Relaxed point defects in LaZnAsO (R-3m)

Each is one defect in a periodic cell, named by the atoms that it adds and removes. Nearby atoms may have rearranged, and its site needn't be the most stable one. Unless it was free, the lattice is the bulk crystal's, which may come from another functional.

One interstitial La atom (As14La15O14Zn14, charge +3), loosely relaxed in r2SCAN:
57
Lattice="-10.2562 -3.5529 0 -8.205 7.1057 0 -2.0512 -1.1843 -10.6975" pbc="T T T"
O -10.26 -3.539 -9.814
O -16.41 -0.007 -9.844
O -12.32 0.021 -9.81
O -8.21 -0.005 -9.827
O -4.091 -0.033 -9.794
O -14.352 3.578 -9.8
O -10.275 3.559 -9.803
La -12.297 -2.352 -9.198
La -8.227 -2.355 -9.207
La -18.462 1.174 -9.236
La -14.378 1.191 -9.23
La -10.25 1.171 -9.207
La -6.147 1.176 -9.237
La -12.299 4.727 -9.243
As -10.255 -1.185 -7.051
As -14.359 -1.037 -7.097
As -16.547 2.3 -7.094
As -8.069 2.28 -7.096
As -6.212 -1.181 -6.982
As -12.289 2.298 -6.97
As -10.209 5.955 -6.982
Zn -4.115 0.296 -6.437
Zn -14.602 3.392 -6.435
Zn -9.982 3.42 -6.432
Zn -10.216 -3.485 -6.238
Zn -12.271 -0.064 -6.237
Zn -8.269 -0.001 -6.238
Zn -6.148 3.56 -6.238
La -12.306 4.738 -5.351
Zn -10.256 -1.187 -4.467
Zn -14.402 -1.116 -4.468
Zn -16.448 2.303 -4.463
Zn -8.134 2.369 -4.463
Zn -6.429 -1.055 -4.267
Zn -12.292 2.074 -4.262
Zn -10.009 6.081 -4.261
As -4.122 0.073 -3.733
As -14.404 3.521 -3.719
As -10.196 3.548 -3.721
As -6.156 3.557 -3.652
As -10.116 -3.48 -3.608
As -12.31 -0.149 -3.611
As -8.34 0.09 -3.606
La -8.204 -2.352 -1.466
La -14.371 1.169 -1.506
La -10.264 1.195 -1.463
La -6.161 1.2 -1.496
La -2.031 1.182 -1.475
La -12.314 4.749 -1.46
La -8.184 4.727 -1.496
O -10.257 -1.174 -0.859
O -6.132 -1.188 -0.899
O -4.091 2.349 -0.892
O -16.406 2.36 -0.889
O -12.322 2.404 -0.909
O -8.2 2.377 -0.876
O -10.263 5.901 -0.904

One interstitial La atom (As14La15O14Zn14, charge +2, atomic moments summing to 0.5 μB), relaxed in r2SCAN:
57
Lattice="-10.2562 -3.5529 0 -8.205 7.1057 0 -2.0512 -1.1843 -10.6975" pbc="T T T"
O -10.259 -3.543 -9.816
O -16.403 -0.001 -9.84
O -12.314 0.022 -9.807
O -8.211 -0.005 -9.828
O -4.095 -0.031 -9.803
O -14.354 3.572 -9.801
O -10.278 3.555 -9.804
La -12.298 -2.358 -9.202
La -8.228 -2.354 -9.202
La -18.466 1.172 -9.228
La -14.367 1.193 -9.213
La -10.246 1.178 -9.201
La -6.146 1.18 -9.236
La -12.302 4.736 -9.235
As -14.354 -1.058 -7.092
As -16.539 2.289 -7.092
As -8.066 2.269 -7.092
As -10.283 -1.195 -7.05
As -6.248 -1.178 -7.01
As -12.28 2.307 -6.962
As -10.173 5.941 -7.002
Zn -4.114 0.251 -6.451
Zn -14.611 3.415 -6.43
Zn -9.958 3.44 -6.4
Zn -10.21 -3.501 -6.239
Zn -12.283 -0.052 -6.237
Zn -8.294 -0.019 -6.246
Zn -6.141 3.543 -6.238
La -12.306 4.74 -5.351
Zn -10.268 -1.171 -4.465
Zn -14.383 -1.129 -4.464
Zn -16.449 2.316 -4.463
Zn -8.117 2.389 -4.461
Zn -6.456 -1.071 -4.305
Zn -10.003 6.064 -4.272
Zn -12.297 2.123 -4.245
As -4.132 0.063 -3.739
As -14.441 3.535 -3.697
As -10.161 3.55 -3.694
As -6.128 3.563 -3.653
As -10.123 -3.471 -3.613
As -12.311 -0.124 -3.611
As -8.345 0.102 -3.613
La -8.199 -2.354 -1.474
La -14.369 1.174 -1.501
La -10.263 1.191 -1.463
La -6.164 1.193 -1.504
La -2.041 1.18 -1.492
La -12.311 4.739 -1.466
La -8.183 4.726 -1.5
O -10.262 -1.182 -0.863
O -6.13 -1.184 -0.898
O -4.095 2.348 -0.894
O -16.407 2.361 -0.886
O -12.315 2.401 -0.9
O -8.199 2.377 -0.876
O -10.261 5.907 -0.901

O in place of one As atom (As13La14O15Zn14, charge +1), loosely relaxed in r2SCAN:
56
Lattice="-10.2562 -3.5529 0 -8.205 7.1057 0 -2.0512 -1.1843 -10.6975" pbc="T T T"
O -10.287 -3.572 -9.801
O -16.427 0.011 -9.819
O -12.306 -0.017 -9.817
O -8.21 0.009 -9.807
O -4.068 -0.007 -9.794
O -14.352 3.569 -9.811
O -10.259 3.597 -9.797
La -12.297 -2.36 -9.201
La -8.209 -2.366 -9.178
La -18.453 1.177 -9.2
La -14.36 1.183 -9.183
La -10.258 1.182 -9.171
La -6.156 1.19 -9.176
La -12.32 4.737 -9.213
As -14.276 -1.254 -7.029
As -10.275 -1.264 -7.029
As -6.07 -1.162 -7.032
As -16.485 2.325 -7.035
As -8.266 2.43 -7.032
As -12.284 2.462 -7.034
O -10.239 5.928 -6.995
Zn -10.514 -3.725 -6.352
Zn -10.267 3.906 -6.351
Zn -3.798 -0.151 -6.347
Zn -8.202 0.013 -6.275
Zn -12.263 0.054 -6.291
Zn -6.122 3.492 -6.3
Zn -14.405 3.572 -6.299
Zn -14.353 -1.172 -4.438
Zn -10.265 -1.163 -4.436
Zn -6.17 -1.198 -4.437
Zn -16.402 2.346 -4.443
Zn -12.334 2.369 -4.441
Zn -8.198 2.372 -4.445
Zn -10.261 5.923 -4.173
As -10.26 -3.548 -3.75
As -10.26 3.571 -3.751
As -12.31 0.017 -3.665
As -8.202 0.015 -3.673
As -4.099 0 -3.747
As -14.368 3.557 -3.667
As -6.148 3.55 -3.664
La -8.203 -2.36 -1.514
La -14.355 1.187 -1.517
La -10.249 1.191 -1.516
La -6.153 1.187 -1.5
La -2.043 1.201 -1.503
La -12.321 4.728 -1.505
La -8.196 4.738 -1.507
O -10.249 -1.177 -0.885
O -6.154 -1.192 -0.87
O -4.086 2.348 -0.867
O -16.418 2.372 -0.887
O -12.29 2.374 -0.872
O -8.2 2.384 -0.866
O -10.262 5.921 -0.892

O in place of one La atom (As14La13O15Zn14, charge -3), loosely relaxed in r2SCAN:
56
Lattice="-10.2562 -3.5529 0 -8.205 7.1057 0 -2.0512 -1.1843 -10.6975" pbc="T T T"
O -14.364 -1.929 -10.247
O -14.738 3.211 -9.875
O -9.887 3.311 -9.886
O -10.198 -3.566 -9.785
O -12.234 -0.05 -9.785
O -16.502 -0.027 -9.784
O -8.262 -0.035 -9.788
O -4.114 0.181 -9.803
La -12.228 -2.383 -9.161
La -8.153 -2.441 -9.172
La -14.371 1.051 -9.194
La -18.491 1.161 -9.18
La -10.267 1.173 -9.175
La -6.252 1.176 -9.172
As -6.125 -1.239 -7.072
As -12.309 2.334 -7.056
As -10.267 5.88 -7.051
As -14.355 -1.237 -6.953
As -10.246 -1.233 -6.988
As -16.4 2.319 -6.97
As -8.206 2.329 -6.977
Zn -10.281 -3.616 -6.251
Zn -8.15 -0.064 -6.28
Zn -4.095 -0.071 -6.319
Zn -12.292 0.008 -6.258
Zn -14.315 3.53 -6.33
Zn -10.288 3.541 -6.326
Zn -6.149 3.517 -6.231
Zn -6.154 -1.249 -4.474
Zn -12.302 2.289 -4.471
Zn -10.265 -1.257 -4.404
Zn -16.39 2.327 -4.393
Zn -8.239 2.316 -4.394
Zn -4.124 2.289 -4.402
Zn -10.261 5.864 -4.443
As -8.21 -0.06 -3.673
As -4.111 -0.066 -3.651
As -10.276 3.497 -3.653
As -10.251 -3.608 -3.63
As -12.318 -0.073 -3.627
As -14.318 3.5 -3.648
As -6.177 3.513 -3.626
La -8.134 -2.421 -1.512
La -14.363 1.097 -1.468
La -10.262 1.065 -1.479
La -6.211 1.129 -1.51
La -2.06 1.115 -1.513
La -12.249 4.694 -1.409
La -8.252 4.719 -1.422
O -10.261 5.912 -1.034
O -10.09 -1.318 -0.911
O -6.125 -1.181 -0.888
O -12.279 2.198 -0.889
O -8.275 2.273 -0.908
O -4.271 2.263 -0.918
O -16.364 2.383 -0.905

O in place of one La atom (As14La13O15Zn14, charge -5), loosely relaxed in r2SCAN:
56
Lattice="-10.2562 -3.5529 0 -8.205 7.1057 0 -2.0512 -1.1843 -10.6975" pbc="T T T"
O -14.798 3.262 -9.859
O -8.278 -0.021 -9.755
O -4.192 0.569 -9.821
O -9.802 3.218 -9.821
O -10.159 -3.466 -9.719
O -16.43 -0.023 -9.74
O -12.361 -0.005 -9.748
La -12.333 -2.471 -9.232
La -8.183 -2.384 -9.157
La -14.4 1.136 -9.159
La -10.308 1.127 -9.154
La -18.56 1.243 -9.238
La -6.249 1.216 -9.164
As -10.29 -1.219 -6.98
As -6.15 -1.206 -7.048
As -16.449 2.338 -6.97
As -12.339 2.352 -7.027
As -10.321 5.897 -7.038
As -14.396 -1.2 -6.942
As -8.242 2.357 -6.95
Zn -10.329 -3.598 -6.254
Zn -4.129 -0.022 -6.27
Zn -14.358 3.556 -6.308
Zn -10.316 3.562 -6.297
Zn -12.331 0.016 -6.231
Zn -8.189 -0.04 -6.248
Zn -6.189 3.541 -6.19
Zn -10.295 -1.213 -4.396
Zn -6.18 -1.204 -4.447
Zn -16.453 2.343 -4.39
Zn -12.345 2.304 -4.426
Zn -4.172 2.347 -4.361
Zn -8.281 2.35 -4.38
Zn -10.331 5.903 -4.434
As -10.306 -3.577 -3.681
As -8.24 -0.027 -3.651
As -14.402 3.53 -3.671
As -10.313 3.556 -3.651
As -12.337 -0.067 -3.607
As -4.151 -0.01 -3.626
As -6.237 3.555 -3.582
La -14.348 1.092 -1.467
La -10.275 1.216 -1.489
La -6.228 1.177 -1.463
La -8.35 -2.438 -1.406
La -12.427 4.687 -1.444
La -1.931 0.983 -1.257
La -8.307 4.96 -1.259
O -10.505 5.779 -1.052
O -6.207 -1.123 -0.882
O -10.172 -0.982 -0.907
O -12.331 2.263 -0.879
O -8.274 2.25 -0.855
O -4.277 2.345 -0.852
O -16.162 2.355 -0.906
O -10.248 -3.554 -0.277

O in place of one Zn atom (As14La14O15Zn13, charge -2), relaxed in r2SCAN:
56
Lattice="-10.2562 -3.5529 0 -8.205 7.1057 0 -2.0512 -1.1843 -10.6975" pbc="T T T"
O -10.243 -3.483 -9.87
O -12.309 0.126 -9.878
O -4.12 0.135 -9.853
O -14.362 3.599 -9.851
O -10.266 3.584 -9.869
O -16.429 0.042 -9.833
O -8.182 0.04 -9.827
La -12.308 -2.275 -9.276
La -8.209 -2.321 -9.228
La -14.375 1.239 -9.223
La -10.241 1.224 -9.249
La -6.149 1.241 -9.21
La -18.474 1.264 -9.239
La -12.303 4.847 -9.215
As -2.047 -1.016 -7.255
As -10.258 -1.141 -7.06
As -6.136 -1.101 -7.053
As -16.428 2.444 -7.054
As -12.293 2.452 -7.087
As -14.355 -1.135 -7.048
As -8.231 2.452 -7.049
Zn -10.259 3.858 -6.493
Zn -8.215 0.047 -6.309
Zn -16.388 0.085 -6.312
Zn -12.297 0.06 -6.318
Zn -14.36 3.638 -6.319
Zn -10.34 -3.54 -6.21
Zn -4.004 0.012 -6.2
Zn -12.414 2.25 -4.504
Zn -8.042 2.253 -4.465
Zn -10.254 -1.231 -4.402
Zn -6.088 -1.176 -4.395
Zn -4.146 2.287 -4.393
Zn -16.452 2.449 -4.402
As -10.219 3.216 -4.098
As -10.318 -3.578 -3.697
As -12.348 -0.051 -3.705
As -8.173 -0.057 -3.702
As -4.036 -0.049 -3.691
As -14.327 3.548 -3.7
As -6.147 3.597 -3.698
O -10.269 3.761 -2.288
La -8.206 -2.323 -1.564
La -6.13 1.196 -1.559
La -2.049 1.246 -1.567
La -10.252 1.339 -1.607
La -8.264 4.777 -1.563
La -14.371 1.22 -1.533
La -12.258 4.784 -1.549
O -10.239 -1.127 -0.932
O -6.159 -1.128 -0.899
O -16.386 2.431 -0.904
O -12.38 2.366 -0.899
O -8.13 2.364 -0.916
O -4.121 2.419 -0.909
O -10.251 6.095 -0.832

O in place of one Zn atom (As14La14O15Zn13, charge -4), loosely relaxed in r2SCAN:
56
Lattice="-10.2562 -3.5529 0 -8.205 7.1057 0 -2.0512 -1.1843 -10.6975" pbc="T T T"
O -10.246 -3.509 -9.918
O -16.405 0.01 -9.882
O -8.186 0.038 -9.887
O -4.146 0.073 -9.906
O -10.084 3.629 -9.87
O -12.323 -0.136 -9.845
O -14.506 3.682 -9.841
La -14.232 1.289 -9.357
La -10.369 1.273 -9.362
La -12.335 -2.42 -9.271
La -8.253 -2.291 -9.262
La -18.41 1.235 -9.262
La -6.154 1.215 -9.264
La -12.29 4.634 -9.347
As -10.27 5.913 -7.244
As -14.359 -1.175 -7.098
As -10.274 -1.178 -7.095
As -6.117 -1.149 -7.101
As -16.403 2.406 -7.1
As -12.285 2.406 -7.084
As -8.232 2.392 -7.1
Zn -16.407 0.034 -6.368
Zn -12.314 0.027 -6.352
Zn -8.203 0.015 -6.368
Zn -14.352 3.599 -6.353
Zn -10.369 -3.602 -6.26
Zn -10.238 3.701 -6.264
Zn -3.971 -0.035 -6.245
Zn -10.263 -1.21 -4.454
Zn -6.129 -1.09 -4.451
Zn -12.259 2.402 -4.451
Zn -8.261 2.399 -4.463
Zn -16.422 2.464 -4.454
Zn -4.16 2.347 -4.447
As -10.257 3.63 -3.758
As -6.193 3.614 -3.753
As -10.286 -3.551 -3.74
As -12.326 0.046 -3.75
As -8.235 0.044 -3.746
As -4.058 0.009 -3.734
As -14.317 3.614 -3.744
La -8.216 -2.332 -1.625
La -14.435 1.2 -1.592
La -6.094 1.153 -1.627
La -2.031 1.265 -1.635
La -10.248 1.375 -1.526
La -12.162 4.708 -1.528
La -8.343 4.706 -1.543
O -10.242 -1.178 -0.975
O -6.164 -1.154 -0.968
O -12.472 2.305 -1.015
O -8.047 2.291 -1.018
O -16.391 2.436 -0.97
O -4.111 2.402 -0.965
O -10.237 6.141 -0.982
O -10.261 3.587 -0.118

As in place of one O atom (As15La14O13Zn14, charge -1), loosely relaxed in r2SCAN:
56
Lattice="-10.2562 -3.5529 0 -8.205 7.1057 0 -2.0512 -1.1843 -10.6975" pbc="T T T"
O -10.305 -3.548 -9.822
O -16.407 -0.004 -9.813
O -12.285 0.036 -9.82
O -8.177 -0.023 -9.822
O -4.104 0.21 -9.778
O -14.6 3.427 -9.793
O -10.034 3.445 -9.787
La -8.235 -2.391 -9.19
La -12.312 -2.339 -9.177
La -18.443 1.188 -9.18
La -14.363 1.176 -9.189
La -10.225 1.182 -9.189
La -6.157 1.195 -9.182
La -12.279 4.78 -8.916
As -12.29 2.358 -7.062
As -14.349 -1.19 -7.041
As -10.25 -1.185 -7.045
As -6.168 -1.186 -7.04
As -16.414 2.362 -7.042
As -8.188 2.358 -7.032
As -10.231 5.932 -7.015
Zn -12.297 0.002 -6.31
Zn -8.21 0.006 -6.271
Zn -14.362 3.54 -6.307
Zn -6.134 3.552 -6.302
Zn -10.246 -3.541 -6.243
Zn -4.087 -0.001 -6.241
Zn -10.222 3.567 -6.246
Zn -14.33 -1.202 -4.461
Zn -16.462 2.342 -4.462
Zn -12.311 2.408 -4.456
Zn -10.247 -1.185 -4.448
Zn -6.179 -1.176 -4.432
Zn -8.204 2.355 -4.448
Zn -10.269 5.915 -4.208
As -10.257 -3.535 -3.68
As -8.211 0.009 -3.675
As -4.128 0.005 -3.694
As -12.294 0.057 -3.736
As -14.417 3.542 -3.74
As -10.246 3.54 -3.699
As -6.112 3.524 -3.718
La -8.283 -2.362 -1.511
La -12.304 -2.071 -1.526
La -6.111 1.125 -1.509
La -14.357 1.182 -1.522
La -10.215 1.254 -1.506
La -12.579 4.579 -1.53
La -7.932 4.593 -1.531
As -10.261 5.908 -0.958
O -6.269 -1.197 -0.905
O -10.223 -1.079 -0.894
O -12.329 2.276 -0.906
O -8.13 2.287 -0.899
O -16.31 2.4 -0.9
O -4.151 2.433 -0.899

As in place of one La atom (As15La13O14Zn14, charge -2), loosely relaxed in r2SCAN:
56
Lattice="-10.2562 -3.5529 0 -8.205 7.1057 0 -2.0512 -1.1843 -10.6975" pbc="T T T"
O -4.172 0.464 -9.89
O -14.77 3.288 -9.897
O -10.182 -3.526 -9.803
O -16.436 0.011 -9.796
O -12.283 -0.029 -9.804
O -8.273 0.024 -9.804
O -10.26 3.491 -9.821
As -11.448 5.011 -9.664
La -12.323 -2.449 -9.192
La -8.174 -2.366 -9.171
La -14.365 1.165 -9.172
La -10.316 1.164 -9.162
La -6.205 1.197 -9.178
La -18.478 1.256 -9.209
As -14.362 -1.198 -6.978
As -10.282 -1.2 -6.992
As -6.156 -1.191 -7.04
As -16.42 2.357 -6.985
As -12.326 2.363 -7.019
As -8.238 2.374 -7.015
As -10.291 5.896 -7.017
Zn -10.285 -3.574 -6.283
Zn -8.184 -0.017 -6.279
Zn -4.124 -0.021 -6.309
Zn -6.165 3.544 -6.271
Zn -14.338 3.576 -6.339
Zn -10.298 3.551 -6.293
Zn -12.319 0.034 -6.249
Zn -6.172 -1.19 -4.461
Zn -12.326 2.333 -4.45
Zn -10.265 -1.186 -4.414
Zn -4.106 2.337 -4.401
Zn -16.408 2.378 -4.412
Zn -8.232 2.367 -4.422
Zn -10.288 5.907 -4.401
As -6.164 3.557 -3.657
As -10.27 -3.556 -3.644
As -12.314 -0.026 -3.609
As -8.217 0.004 -3.647
As -4.112 -0.015 -3.624
As -14.353 3.557 -3.64
As -10.274 3.552 -3.639
La -8.181 4.736 -1.57
La -8.2 -2.363 -1.496
La -14.358 1.162 -1.499
La -10.25 1.186 -1.498
La -6.171 1.189 -1.507
La -2.027 1.209 -1.438
La -12.334 4.702 -1.425
O -10.194 -1.166 -0.909
O -6.169 -1.129 -0.906
O -12.287 2.275 -0.892
O -16.385 2.355 -0.896
O -8.217 2.395 -0.872
O -4.197 2.377 -0.902
O -10.226 5.865 -0.849

As in place of one La atom (As15La13O14Zn14, charge -4), loosely relaxed in r2SCAN:
56
Lattice="-10.2562 -3.5529 0 -8.205 7.1057 0 -2.0512 -1.1843 -10.6975" pbc="T T T"
O -8.824 2.712 -10.188
O -14.489 -2.337 -10.02
O -14.76 3.272 -9.888
O -10.223 -3.502 -9.794
O -8.329 -0.116 -9.781
O -12.282 -0.009 -9.781
O -16.398 0.121 -9.778
As -11.515 5.048 -9.777
La -12.382 -2.4 -9.184
La -8.209 -2.42 -9.173
La -14.351 1.129 -9.182
La -18.515 1.188 -9.232
La -10.249 1.197 -9.182
La -6.386 1.354 -9.236
As -6.179 -1.154 -7.064
As -10.322 5.911 -7.056
As -10.304 -1.189 -6.976
As -16.439 2.362 -6.967
As -12.325 2.364 -7.019
As -14.407 -1.181 -6.926
As -8.27 2.395 -6.908
Zn -14.341 3.602 -6.359
Zn -10.313 -3.573 -6.255
Zn -8.207 -0.02 -6.251
Zn -4.143 -0.011 -6.299
Zn -10.339 3.596 -6.264
Zn -12.341 0.041 -6.225
Zn -6.189 3.572 -6.22
Zn -6.18 -1.19 -4.466
Zn -10.303 -1.223 -4.388
Zn -12.338 2.3 -4.444
Zn -4.143 2.333 -4.383
Zn -16.433 2.374 -4.391
Zn -8.271 2.356 -4.373
Zn -10.307 5.899 -4.378
As -14.359 3.549 -3.671
As -10.297 -3.581 -3.618
As -12.351 -0.06 -3.579
As -8.246 -0.019 -3.648
As -4.135 -0.017 -3.616
As -10.306 3.545 -3.62
As -6.196 3.553 -3.61
La -8.202 -2.338 -1.49
La -10.311 1.142 -1.483
La -14.399 1.168 -1.457
La -6.249 1.189 -1.478
La -12.344 4.7 -1.423
La -8.106 4.71 -1.358
La -2.046 1.193 -1.282
O -16.295 2.511 -0.973
O -10.256 5.838 -1.004
O -10.177 -1.187 -0.924
O -6.161 -1.145 -0.914
O -12.31 2.291 -0.909
O -8.369 2.297 -0.927
O -4.301 2.316 -0.925

As in place of one La atom (As15La13O14Zn14, charge -6), loosely relaxed in r2SCAN:
56
Lattice="-10.2562 -3.5529 0 -8.205 7.1057 0 -2.0512 -1.1843 -10.6975" pbc="T T T"
O -15.748 2.796 -10.182
O -9.069 3.019 -10.063
As -12.394 3.298 -9.964
O -4.173 0.505 -9.87
O -10.292 -3.379 -9.782
O -12.283 -0.115 -9.759
O -16.35 -0.042 -9.766
O -8.202 -0.019 -9.775
La -12.355 -2.361 -9.158
La -8.231 -2.373 -9.191
La -14.314 1.228 -9.168
La -6.24 1.237 -9.192
La -18.247 1.292 -9.217
La -10.297 1.3 -9.141
As -10.226 5.885 -7.193
As -6.108 -1.185 -7.1
As -14.352 -1.168 -6.96
As -10.237 -1.169 -6.987
As -16.366 2.405 -6.919
As -8.191 2.403 -6.918
As -12.258 2.342 -6.842
Zn -14.264 3.601 -6.353
Zn -3.998 -0.056 -6.332
Zn -8.138 -0.003 -6.281
Zn -10.349 -3.587 -6.237
Zn -16.384 0.036 -6.228
Zn -12.29 0.011 -6.182
Zn -10.258 3.675 -6.244
Zn -6.197 -1.159 -4.52
Zn -14.408 -1.113 -4.395
Zn -10.272 -1.114 -4.405
Zn -12.31 2.345 -4.365
Zn -16.375 2.446 -4.39
Zn -8.212 2.435 -4.388
As -4.199 0.076 -3.763
As -10.191 -3.457 -3.683
As -8.215 0.066 -3.659
Zn -10.277 6.019 -3.688
As -12.334 0.004 -3.561
As -14.329 3.625 -3.632
As -10.26 3.587 -3.63
As -6.183 3.662 -3.594
O -10.297 6.205 -1.596
La -8.136 -2.245 -1.472
La -6.175 1.289 -1.474
La -14.387 1.275 -1.435
La -10.243 1.254 -1.431
La -2.063 1.323 -1.43
La -12.343 4.699 -1.369
La -8.241 4.775 -1.288
O -12.313 2.149 -0.964
O -10.188 -1.182 -0.902
O -6.132 -0.965 -0.929
O -8.218 2.255 -0.929
O -4.196 2.45 -0.906
O -16.37 2.624 -0.911

As in place of one La atom (As15La13O14Zn14, charge -5, atomic moments summing to 0.6 μB), loosely relaxed in r2SCAN:
56
Lattice="-10.2562 -3.5529 0 -8.205 7.1057 0 -2.0512 -1.1843 -10.6975" pbc="T T T"
O -15.812 2.738 -10.221
O -9.122 3.048 -10.037
O -4.16 0.502 -9.882
O -10.288 -3.365 -9.79
O -16.347 -0.063 -9.78
O -12.284 -0.066 -9.782
O -8.226 -0.014 -9.782
As -12.477 3.599 -9.733
La -8.205 -2.387 -9.19
La -12.348 -2.347 -9.159
La -14.345 1.202 -9.199
La -6.225 1.221 -9.184
La -18.238 1.307 -9.211
La -10.266 1.271 -9.165
As -10.208 5.916 -7.171
As -6.111 -1.155 -7.07
As -14.35 -1.153 -6.965
As -10.224 -1.147 -6.993
As -12.262 2.405 -6.969
As -16.352 2.423 -6.922
As -8.19 2.422 -6.925
Zn -3.989 -0.051 -6.32
Zn -8.133 0.025 -6.271
Zn -14.267 3.629 -6.329
Zn -10.337 -3.56 -6.234
Zn -16.379 0.052 -6.238
Zn -12.287 0.055 -6.247
Zn -10.25 3.696 -6.248
Zn -6.185 -1.153 -4.503
Zn -14.41 -1.142 -4.397
Zn -10.271 -1.147 -4.42
Zn -12.317 2.344 -4.397
Zn -16.393 2.427 -4.393
Zn -8.208 2.417 -4.396
As -10.202 -3.479 -3.658
As -4.175 0.056 -3.73
Zn -10.267 5.973 -3.691
As -12.335 -0.003 -3.609
As -8.213 0.044 -3.646
As -14.328 3.606 -3.647
As -10.269 3.552 -3.642
As -6.186 3.647 -3.588
La -8.127 -2.267 -1.468
La -10.235 1.193 -1.464
La -6.175 1.279 -1.484
O -10.291 6.071 -1.511
La -14.376 1.264 -1.442
La -2.071 1.269 -1.418
La -12.373 4.668 -1.372
La -8.219 4.763 -1.274
O -12.268 2.175 -0.962
O -10.202 -1.198 -0.909
O -6.09 -0.978 -0.93
O -8.25 2.296 -0.917
O -4.186 2.43 -0.913
O -16.379 2.593 -0.917

As in place of one Zn atom (As15La14O14Zn13, charge +3), loosely relaxed in r2SCAN:
56
Lattice="-10.2562 -3.5529 0 -8.205 7.1057 0 -2.0512 -1.1843 -10.6975" pbc="T T T"
O -10.286 -3.565 -9.771
O -16.413 0 -9.826
O -12.301 -0.012 -9.812
O -8.218 0.012 -9.809
O -4.06 -0.021 -9.776
O -14.356 3.566 -9.82
O -10.261 3.602 -9.776
La -8.208 -2.356 -9.18
La -12.301 -2.328 -9.168
La -18.417 1.159 -9.193
La -14.357 1.182 -9.206
La -10.251 1.192 -9.176
La -6.155 1.179 -9.201
La -12.348 4.717 -9.212
As -6.177 -1.203 -7.058
As -12.325 2.353 -7.055
As -8.17 2.358 -7.05
As -14.356 -1.161 -7.043
As -10.252 -1.157 -7.043
As -16.374 2.35 -7.049
As -10.247 5.921 -6.796
Zn -10.116 -3.478 -6.379
Zn -4.222 0.068 -6.388
Zn -10.247 3.416 -6.385
Zn -12.294 0.006 -6.28
Zn -8.198 0.007 -6.295
Zn -14.349 3.561 -6.291
Zn -6.146 3.553 -6.274
Zn -6.225 -1.246 -4.489
Zn -14.292 -1.123 -4.475
Zn -10.274 -1.147 -4.476
Zn -16.392 2.261 -4.481
Zn -8.138 2.346 -4.49
Zn -12.427 2.387 -4.492
As -10.27 5.922 -4.377
As -10.248 -3.565 -3.713
As -8.203 0.01 -3.661
As -4.097 -0.009 -3.723
As -12.27 0.058 -3.654
As -14.432 3.562 -3.652
As -10.274 3.594 -3.723
As -6.128 3.505 -3.644
La -14.353 1.18 -1.505
La -10.249 1.172 -1.466
La -12.339 4.719 -1.462
La -8.191 -2.355 -1.443
La -6.165 1.199 -1.45
La -2.037 1.211 -1.439
La -8.167 4.733 -1.44
O -10.245 -1.17 -0.863
O -6.167 -1.19 -0.87
O -4.077 2.342 -0.885
O -16.403 2.374 -0.877
O -12.292 2.373 -0.893
O -8.203 2.382 -0.871
O -10.257 5.914 -0.932

La in place of one O atom (As14La15O13Zn14, charge +1), loosely relaxed in r2SCAN:
56
Lattice="-10.2562 -3.5529 0 -8.205 7.1057 0 -2.0512 -1.1843 -10.6975" pbc="T T T"
O -10.328 -3.557 -9.793
O -8.157 -0.056 -9.773
O -16.398 -0.005 -9.761
O -12.276 0.077 -9.774
O -4.104 0.059 -9.834
O -14.438 3.521 -9.803
O -10.214 3.521 -9.817
La -12.332 4.717 -9.257
La -8.234 -2.386 -9.161
La -12.304 -2.327 -9.181
La -18.437 1.181 -9.179
La -14.348 1.163 -9.16
La -10.232 1.167 -9.158
La -6.168 1.17 -9.157
As -10.289 5.904 -7.2
As -14.337 -1.202 -7.007
As -10.25 -1.197 -7.004
As -6.142 -1.205 -7.034
As -16.427 2.347 -7.008
As -12.306 2.406 -7.04
As -8.204 2.353 -7
Zn -10.275 -3.56 -6.343
Zn -12.281 0.033 -6.311
Zn -4.108 -0.016 -6.328
Zn -6.139 3.528 -6.309
Zn -14.379 3.557 -6.308
Zn -10.239 3.564 -6.33
Zn -8.193 -0.01 -6.24
Zn -10.271 5.924 -4.796
Zn -12.352 2.472 -4.45
Zn -14.273 -1.186 -4.435
Zn -10.247 -1.163 -4.408
Zn -6.179 -1.183 -4.415
Zn -16.481 2.296 -4.432
Zn -8.196 2.352 -4.406
As -10.331 -3.575 -3.693
As -4.046 -0.029 -3.691
As -12.271 0.123 -3.724
As -14.481 3.544 -3.702
As -6.083 3.48 -3.699
As -10.248 3.639 -3.699
As -8.204 0.011 -3.644
La -10.262 5.921 -1.839
La -8.361 -2.378 -1.478
La -12.302 -1.89 -1.514
La -6.057 1.061 -1.473
La -14.353 1.187 -1.496
La -10.191 1.346 -1.483
La -12.711 4.512 -1.512
La -7.816 4.497 -1.509
O -6.329 -1.262 -0.862
O -10.229 -0.985 -0.862
O -8.041 2.246 -0.851
O -12.342 2.252 -0.855
O -16.284 2.361 -0.866
O -4.165 2.467 -0.859
